Relaxed surfaces of FeMn2Al3 (P4/mmm)

Miller indices refer to the conventional cell with roughly a = 2.9 Å, c = 9.5 Å. A slab's termination, or an adsorbate's site, needn't be the most stable one. Unless it was free, the lattice is the bulk crystal's, which may come from another functional.

A (001) slab (3 Al, 1 Fe and 2 Mn atoms, net moment 3.9 μB), relaxed in r2SCAN with the first 2 atoms held:
6
Lattice="2.7171 0 0 0 2.7171 0 0 0 23.2679" pbc="T T F"
Mn 0 0 10.764
Al 1.359 1.359 12.555
Mn 0 0 7.13
Al 1.359 1.359 8.979
Fe 0 0 14.338
Al 1.359 1.359 16.063

A (001) slab with H added as an adsorbate (12 Al, 4 Fe, 1 H and 8 Mn atoms, net moment 15 μB), relaxed in r2SCAN with the first 16 atoms held:
25
Lattice="5.4342 0 0 0 5.4342 0 0 0 23.2679" pbc="T T F"
Al 1.359 1.359 5.955
Al 4.076 1.359 5.955
Al 1.359 4.076 5.955
Al 4.076 4.076 5.955
Fe 0 0 7.68
Fe 2.717 0 7.68
Fe 0 2.717 7.68
Fe 2.717 2.717 7.68
Al 1.359 1.359 9.463
Al 4.076 1.359 9.463
Al 1.359 4.076 9.463
Al 4.076 4.076 9.463
Mn 0 0 11.254
Mn 2.717 0 11.254
Mn 0 2.717 11.254
Mn 2.717 2.717 11.254
Al 1.356 4.076 13.039
Al 4.078 4.076 13.039
Al 1.343 1.359 13.065
Al 4.091 1.359 13.065
Mn 2.717 0.002 14.884
Mn 2.717 2.715 14.884
Mn 0 2.769 14.909
Mn 0 5.382 14.909
H 0 4.076 16.104

A (001) slab with H added as an adsorbate (12 Al, 4 Fe, 1 H and 8 Mn atoms, net moment 15 μB), relaxed in r2SCAN with the first 16 atoms held:
25
Lattice="5.4342 0 0 0 5.4342 0 0 0 23.2679" pbc="T T F"
Al 1.359 1.359 5.955
Al 4.076 1.359 5.955
Al 1.359 4.076 5.955
Al 4.076 4.076 5.955
Fe 0 0 7.68
Fe 2.717 0 7.68
Fe 0 2.717 7.68
Fe 2.717 2.717 7.68
Al 1.359 1.359 9.463
Al 4.076 1.359 9.463
Al 1.359 4.076 9.463
Al 4.076 4.076 9.463
Mn 0 0 11.254
Mn 2.717 0 11.254
Mn 0 2.717 11.254
Mn 2.717 2.717 11.254
Al 1.358 1.359 13.004
Al 4.076 1.359 13.07
Al 1.358 4.076 13.07
Al 4.076 4.076 13.102
Mn 0.031 0.03 14.927
Mn 2.686 0.031 14.927
Mn 0.031 2.687 14.927
Mn 2.687 2.686 14.927
H 1.365 1.352 15.746

A (001) slab (12 Al, 4 Fe and 8 Mn atoms, net moment 15.4 μB), relaxed in r2SCAN with the first 16 atoms held:
24
Lattice="5.4342 0 0 0 5.4342 0 0 0 23.2679" pbc="T T F"
Al 1.359 1.359 5.955
Al 4.076 1.359 5.955
Al 1.359 4.076 5.955
Al 4.076 4.076 5.955
Fe 0 0 7.68
Fe 2.717 0 7.68
Fe 0 2.717 7.68
Fe 2.717 2.717 7.68
Al 1.359 1.359 9.463
Al 4.076 1.359 9.463
Al 1.359 4.076 9.463
Al 4.076 4.076 9.463
Mn 0 0 11.254
Mn 2.717 0 11.254
Mn 0 2.717 11.254
Mn 2.717 2.717 11.254
Al 1.358 1.359 13.043
Al 4.076 1.359 13.043
Al 1.359 4.076 13.043
Al 4.076 4.076 13.043
Mn 2.717 0 14.892
Mn 0 2.719 14.892
Mn 2.717 2.717 14.892
Mn 0 5.433 14.892
